Relaxed structures: phosphorene on SnSe

In the stack, the two sheets are strained by up to about 3% to share a cell.

The stack (P56Se22Sn22), relaxed in r2SCAN+rVV10:
100
Lattice="13.375 0 0 -3.3388 15.5676 0 0 0 22.3345" pbc="T T F"
Sn 2.667 1.239 7.006
Sn 12.097 2.654 7.005
Sn 8.145 4.067 7.004
Sn 4.189 5.476 7.005
Sn 0.24 6.892 7.003
Sn 9.667 8.318 7.006
Sn 5.712 9.727 7.008
Sn 1.772 11.146 7
Sn -2.19 12.56 7.01
Sn 7.232 13.966 7.003
Sn 3.29 15.388 7.007
Se 0.065 0.187 7.208
Se 9.492 1.593 7.217
Se 5.536 3.011 7.225
Se 1.587 4.431 7.239
Se 11.005 5.84 7.217
Se 7.061 7.265 7.208
Se 3.11 8.672 7.231
Se -0.841 10.089 7.213
Se 8.583 11.503 7.241
Se 4.626 12.918 7.215
Se 0.679 14.337 7.227
Se 6.75 0.178 9.692
Se 2.793 1.587 9.689
Se 12.231 3.021 9.691
Se 8.256 4.402 9.683
Se 4.34 5.839 9.691
Se 0.364 7.236 9.683
Se 9.793 8.672 9.687
Se 5.839 10.09 9.695
Se 1.891 11.496 9.681
Se -2.052 12.901 9.694
Se 7.368 14.317 9.68
Sn 9.375 1.25 9.901
Sn 5.402 2.64 9.902
Sn 1.462 4.068 9.935
Sn 10.875 5.505 9.896
Sn 6.933 6.893 9.891
Sn 2.977 8.324 9.917
Sn -0.971 9.72 9.885
Sn 8.451 11.133 9.925
Sn 4.511 12.589 9.913
Sn 0.539 13.974 9.901
Sn 9.966 15.386 9.894
P 2.79 0.432 13.244
P 6.068 1.584 13.249
P 0.387 2.646 13.234
P 11.56 2.678 13.247
P 3.696 3.807 13.222
P 5.896 3.779 13.241
P 1.301 6.026 13.244
P 3.498 5.998 13.247
P 8.994 7.101 13.236
P 1.108 8.215 13.236
P -1.09 8.257 13.232
P 6.614 9.326 13.237
P 4.416 9.352 13.243
P 9.907 10.481 13.238
P 7.509 12.699 13.235
P 9.708 12.671 13.233
P -0.361 13.808 13.242
P 1.84 13.773 13.246
P 5.13 14.92 13.233
P 7.329 14.892 13.245
P 0.594 0.46 13.271
P 8.261 1.541 13.252
P 9.19 4.913 13.254
P 11.386 4.868 13.267
P 6.794 7.131 13.264
P -1.271 10.452 13.266
P 4.207 11.534 13.255
P 2.011 11.58 13.263
P 3.331 1.022 15.34
P 5.525 0.988 15.344
P 8.826 2.136 15.346
P 11.021 2.093 15.344
P 0.947 3.249 15.326
P 3.141 3.207 15.32
P 8.632 4.32 15.345
P 6.438 4.36 15.348
P 0.755 5.434 15.341
P 4.049 6.579 15.348
P -1.64 7.658 15.328
P 9.543 7.697 15.33
P 1.664 8.808 15.333
P 3.858 8.762 15.338
P 7.158 9.917 15.335
P 9.352 9.882 15.333
P 4.772 12.144 15.34
P 6.966 12.103 15.333
P -0.92 13.214 15.344
P 10.262 13.254 15.336
P 4.578 14.328 15.329
P 2.384 14.37 15.341
P 7.874 15.476 15.346
P 11.936 5.473 15.354
P 6.242 6.544 15.369
P -0.726 11.031 15.369
P 1.47 10.994 15.357
P -3.307 15.438 15.364
